Relaxed point defects in LaHf2Ir2 (I4/mmm)

Each is one defect in a periodic cell, named by the atoms that it adds and removes. Nearby atoms may have rearranged, and its site needn't be the most stable one. Unless it was free, the lattice is the bulk crystal's, which may come from another functional.

One La vacancy (Hf20Ir20La9), relaxed in r2SCAN:
49
Lattice="-9.0157 4.5078 0 -6.7618 -6.7618 -5.5146 -11.2696 -6.7618 5.5146" pbc="T T T"
Ir -13.476 -4.563 -4.21
Ir -9.068 -4.453 -4.22
Hf -11.267 -9.018 -2.751
Hf -18.034 -6.766 -2.762
Hf -9.004 -6.761 -2.839
Hf -15.777 -4.505 -2.823
Hf -6.763 -4.512 -2.848
Hf -13.533 -2.257 -2.835
Hf -13.516 -6.765 -2.733
Hf -11.268 -4.507 -2.737
Hf -9.021 -2.252 -2.743
Hf -11.273 -0.002 -2.743
Ir -15.78 -2.246 -1.361
Ir -15.731 -11.223 -1.3
Ir -20.287 -6.764 -1.315
Ir -11.23 -6.768 -1.313
Ir -15.775 -6.734 -1.326
Ir -11.303 -2.259 -1.313
Ir -6.759 -2.282 -1.343
Ir -11.322 2.214 -1.288
La -22.495 -9.016 0.002
La -18.048 -8.969 -0.01
La -13.49 -9.009 0.028
La -9.001 -4.556 0.001
La -18.046 -4.46 -0.001
La -13.524 -4.508 0
La -13.557 -0.006 -0.028
La -8.999 -0.047 0.01
La -4.552 0 -0.002
Ir -15.725 -11.23 1.288
Ir -15.744 -6.756 1.313
Ir -20.289 -6.734 1.343
Ir -11.272 -2.281 1.326
Ir -6.76 -2.252 1.315
Ir -15.817 -2.248 1.313
Ir -11.316 2.207 1.3
Ir -11.267 -6.769 1.361
Hf -15.774 -9.014 2.743
Hf -18.026 -6.763 2.743
Hf -15.779 -4.509 2.737
Hf -13.531 -2.251 2.733
Hf -13.514 -6.758 2.835
Hf -20.284 -4.504 2.848
Hf -11.27 -4.511 2.823
Hf -18.043 -2.255 2.839
Hf -9.013 -2.25 2.762
Hf -15.78 0.003 2.751
Ir -17.979 -4.563 4.22
Ir -13.571 -4.453 4.21

One Hf vacancy (Hf19Ir20La10), relaxed in r2SCAN:
49
Lattice="-9.0157 4.5078 0 -6.7618 -6.7618 -5.5146 -11.2696 -6.7618 5.5146" pbc="T T T"
Ir -9.212 -4.476 -4.319
Ir -13.556 -4.438 -4.183
Hf -18.034 -6.732 -2.784
Hf -8.946 -6.636 -2.771
Hf -11.303 -4.461 -2.754
Hf -11.234 -0.046 -2.758
Hf -11.222 -8.953 -2.728
Hf -13.516 -6.715 -2.712
Hf -15.791 -4.47 -2.748
Hf -8.949 -2.342 -2.742
Hf -13.596 -2.155 -2.738
Ir -15.792 -11.274 -1.376
Ir -15.795 -6.752 -1.313
Ir -20.254 -6.742 -1.309
Ir -11.218 -6.712 -1.307
Ir -11.268 -2.247 -1.304
Ir -11.309 2.213 -1.312
Ir -15.786 -2.367 -1.226
Ir -6.766 -2.134 -1.206
La -18.037 -13.428 0.022
La -18.032 -9.111 0.026
La -13.551 -9.068 0.013
La -22.548 -9.042 0.012
La -18.006 -4.493 -0.005
La -13.573 -4.466 0.001
La -8.883 -4.509 -0.042
La -13.594 0.022 -0.012
La -8.964 -0.015 0.012
La -4.514 0.006 0.007
Ir -15.594 -11.293 1.211
Ir -15.8 -6.855 1.319
Ir -20.254 -6.83 1.319
Ir -11.277 -6.814 1.302
Ir -11.276 -2.233 1.301
Ir -11.265 2.336 1.308
Ir -15.768 -2.262 1.374
Ir -6.741 -2.207 1.391
Hf -13.552 -6.838 2.739
Hf -15.786 -4.555 2.743
Hf -11.274 -4.531 2.674
Hf -15.856 -9.144 2.766
Hf -18.028 -6.799 2.775
Hf -20.295 -4.544 2.768
Hf -18.045 -2.277 2.756
Hf -13.505 -2.242 2.773
Hf -9.034 -2.234 2.758
Hf -15.751 0.018 2.78
Ir -13.521 -4.544 4.124
Ir -18.039 -4.518 4.202

One Ir vacancy (Hf20Ir19La10), relaxed in r2SCAN:
49
Lattice="-9.0157 4.5078 0 -6.7618 -6.7618 -5.5146 -11.2696 -6.7618 5.5146" pbc="T T T"
Ir -13.544 -4.493 -4.193
Ir -9 -4.519 -4.19
Hf -11.27 -9.004 -2.761
Hf -18.031 -6.752 -2.756
Hf -13.532 -6.753 -2.764
Hf -9.024 -6.755 -2.789
Hf -15.776 -4.501 -2.776
Hf -11.271 -4.507 -2.774
Hf -6.761 -4.508 -2.787
Hf -13.519 -2.259 -2.788
Hf -9.012 -2.261 -2.759
Hf -11.275 -0.011 -2.765
Ir -15.763 -11.277 -1.336
Ir -20.298 -6.761 -1.337
Ir -11.244 -6.751 -1.334
Ir -15.777 -6.719 -1.327
Ir -11.301 -2.264 -1.333
Ir -6.76 -2.296 -1.331
Ir -11.278 2.241 -1.321
La -22.54 -9.012 -0.007
La -18.051 -9.01 -0.005
La -13.517 -9.023 -0.009
La -18.057 -4.528 0.016
La -13.488 -4.539 0.013
La -9.052 -4.478 0.013
La -13.505 0.022 0.009
La -9.022 -0.001 0.003
La -4.506 0.003 -0.01
Ir -15.793 -11.294 1.323
Ir -20.283 -6.769 1.322
Ir -15.779 -6.765 1.315
Ir -11.27 -6.763 1.317
Ir -15.776 -2.25 1.293
Ir -11.269 -2.25 1.323
Ir -6.771 -2.244 1.315
Ir -11.255 2.275 1.334
Hf -15.782 -9.027 2.743
Hf -15.778 -4.506 2.718
Hf -18.025 -2.252 2.727
Hf -13.529 -2.25 2.726
Hf -15.78 0.004 2.719
Hf -18.028 -6.766 2.765
Hf -13.526 -6.767 2.762
Hf -20.287 -4.514 2.758
Hf -11.272 -4.506 2.764
Hf -9.018 -2.247 2.769
Ir -18.02 -4.499 4.176
Ir -13.538 -4.496 4.179
La -20.273 -2.257 5.479
